Relaxed structures: P-3m1 Ta2C(0001) on I4/mcm Zr2Si(101)

7 cells of Ta2C(0001) on 2 of Zr2Si(101), with [1-100] along [1-1-1]; the film is strained by +0.1% and −4.0% in the plane and +1.5% along its normal. The learned potential PET-MAD placed the film on the substrate, for up to three pairs of terminations. DFT then relaxed up to 6 Å on each side of the interface, with the rest of the substrate held and the rest of the film rigid, and the same atoms of each slab alone.

The interface (21 C, 12 Si, 42 Ta and 24 Zr atoms), relaxed in r2SCAN+rVV10:
99
Lattice="5.3747 0 0 2.5972 10.4308 0 0 0 40.32" pbc="T T F"
Zr 5.77 3.161 7.399
Zr 7.068 8.377 7.399
Si 0.421 0.385 7.612
Si 1.72 5.601 7.612
Zr 3.122 1.077 8.096
Zr 4.421 6.293 8.096
Zr 3.167 3.783 9.301
Zr 4.465 8.998 9.301
Si 5.851 4.581 9.719
Si 7.15 9.796 9.719
Zr 0.58 1.792 10.079
Zr 1.879 7.008 10.079
Zr 3.154 1.128 11.393
Zr 4.452 6.343 11.393
Si 4.547 3.555 11.774
Si 5.845 8.771 11.774
Zr 1.858 4.331 12.159
Zr 3.156 9.546 12.159
Zr 0.518 1.744 13.424
Zr 1.851 6.976 13.498
Si 3.215 2.524 13.821
Si 4.533 7.734 13.893
Zr 4.651 4.942 14.216
Zr 5.935 10.145 14.221
Zr 1.849 4.339 15.508
Zr 3.086 9.537 15.563
Si 1.932 1.528 15.747
Si 3.307 6.684 15.912
Zr 4.587 2.301 16.233
Zr 5.942 7.474 16.371
Zr 4.722 4.833 17.667
Zr 5.533 10.259 17.757
Zr 1.988 2.801 18.078
Zr 3.016 8.241 18.141
Si 2.036 5.616 18.215
Si 5.506 0.635 18.285
Ta 4.214 2.59 20.253
Ta 1.547 1.11 20.447
Ta 4.01 5.642 20.397
Ta 6.754 7.096 20.375
Ta 1.411 4.162 20.454
Ta 4.152 8.594 20.528
Ta 6.853 10.05 20.471
C 3.234 4.1 21.648
C 3.32 1.143 21.681
C 5.938 2.614 21.665
C 5.855 5.623 21.683
C 3.172 7.097 21.727
C 5.911 8.582 21.742
C 3.219 10.074 21.754
Ta 2.358 2.626 22.936
Ta 4.994 4.101 22.923
Ta 5.063 1.148 22.967
Ta 2.295 5.592 22.963
Ta 4.983 7.083 22.977
Ta 2.297 8.573 22.985
Ta 4.997 10.088 22.986
Ta 1.414 1.121 25.412
Ta 4.089 2.611 25.412
Ta 1.389 4.101 25.412
Ta 4.063 5.591 25.412
Ta 6.738 7.081 25.412
Ta 4.037 8.571 25.412
Ta 6.712 10.061 25.412
C 3.202 1.118 26.691
C 5.877 2.608 26.691
C 3.177 4.098 26.691
C 5.851 5.588 26.691
C 3.151 7.079 26.691
C 5.825 8.569 26.691
C 3.125 10.059 26.691
Ta 4.989 1.117 27.97
Ta 2.289 2.607 27.97
Ta 4.963 4.097 27.97
Ta 2.263 5.587 27.97
Ta 4.938 7.077 27.97
Ta 2.238 8.567 27.97
Ta 4.912 10.057 27.97
Ta 1.377 1.113 30.402
Ta 4.051 2.603 30.402
Ta 1.351 4.093 30.402
Ta 4.025 5.583 30.402
Ta 6.7 7.073 30.402
Ta 4 8.563 30.402
Ta 6.674 10.053 30.402
C 3.16 1.11 31.686
C 5.834 2.6 31.686
C 3.134 4.09 31.686
C 5.808 5.58 31.686
C 3.108 7.07 31.686
C 5.783 8.56 31.686
C 3.082 10.05 31.686
Ta 4.95 1.108 32.979
Ta 2.25 2.598 32.979
Ta 4.925 4.088 32.979
Ta 2.224 5.578 32.979
Ta 4.899 7.068 32.979
Ta 2.199 8.559 32.979
Ta 4.873 10.049 32.979

The strained slab of P-3m1 Ta2C(0001) alone (21 C and 42 Ta atoms), relaxed in r2SCAN+rVV10:
63
Lattice="5.3747 0 0 2.5972 10.4308 0 0 0 25.6" pbc="T T F"
Ta 1.494 1.143 6.552
Ta 4.169 2.633 6.552
Ta 1.469 4.123 6.552
Ta 4.143 5.613 6.552
Ta 6.818 7.103 6.552
Ta 4.117 8.593 6.552
Ta 6.792 10.083 6.552
C 3.279 1.141 7.798
C 5.954 2.631 7.798
C 3.254 4.122 7.798
C 5.928 5.612 7.798
C 3.228 7.102 7.798
C 5.902 8.592 7.798
C 3.202 10.082 7.798
Ta 5.059 1.139 9.055
Ta 2.359 2.629 9.055
Ta 5.034 4.12 9.055
Ta 2.334 5.61 9.055
Ta 5.008 7.1 9.055
Ta 2.308 8.59 9.055
Ta 4.982 10.08 9.055
Ta 1.428 1.128 11.521
Ta 4.103 2.618 11.521
Ta 1.403 4.108 11.521
Ta 4.077 5.598 11.521
Ta 6.751 7.089 11.521
Ta 4.051 8.579 11.521
Ta 6.726 10.069 11.521
C 3.216 1.126 12.8
C 5.891 2.616 12.8
C 3.19 4.106 12.8
C 5.865 5.596 12.8
C 3.165 7.086 12.8
C 5.839 8.576 12.8
C 3.139 10.066 12.8
Ta 5.003 1.124 14.079
Ta 2.303 2.614 14.079
Ta 4.977 4.104 14.079
Ta 2.277 5.595 14.079
Ta 4.952 7.085 14.079
Ta 2.251 8.575 14.079
Ta 4.926 10.065 14.079
Ta 1.39 1.12 16.511
Ta 4.065 2.61 16.511
Ta 1.365 4.1 16.511
Ta 4.039 5.591 16.511
Ta 6.713 7.081 16.511
Ta 4.013 8.571 16.511
Ta 6.688 10.061 16.511
C 3.173 1.117 17.794
C 5.848 2.607 17.794
C 3.148 4.098 17.794
C 5.822 5.588 17.794
C 3.122 7.078 17.794
C 5.796 8.568 17.794
C 3.096 10.058 17.794
Ta 4.964 1.115 19.088
Ta 2.264 2.606 19.088
Ta 4.938 4.096 19.088
Ta 2.238 5.586 19.088
Ta 4.912 7.076 19.088
Ta 2.212 8.566 19.088
Ta 4.887 10.056 19.088
